Relaxed structures from a DFT study of the gas-phase ligand exchange WOF4 + Si2H6 → WH(O)F3 + SiH3SiH2F

They can include metastable forms and fragments. Learned potentials proposed many of the starting structures.

The products' complex (4 F, 6 H, 1 O, 2 Si and 1 W atoms, singlet), relaxed in ωB97X-D3(BJ):
14
pbc="F F F"
W 1.089 -1.031 1.592
F -0.768 -0.93 1.474
F 1.144 -1.365 -0.268
F 2.813 -0.373 1.576
F 0.712 1.116 0.477
O 1.269 -2.41 2.517
Si -0.58 1.552 -0.46
H -0.143 2.814 -1.104
H -1.681 1.83 0.489
H 0.847 0.15 2.813
Si -1.076 -0.108 -2.017
H -2.176 0.466 -2.842
H -1.549 -1.348 -1.362
H 0.099 -0.365 -2.884
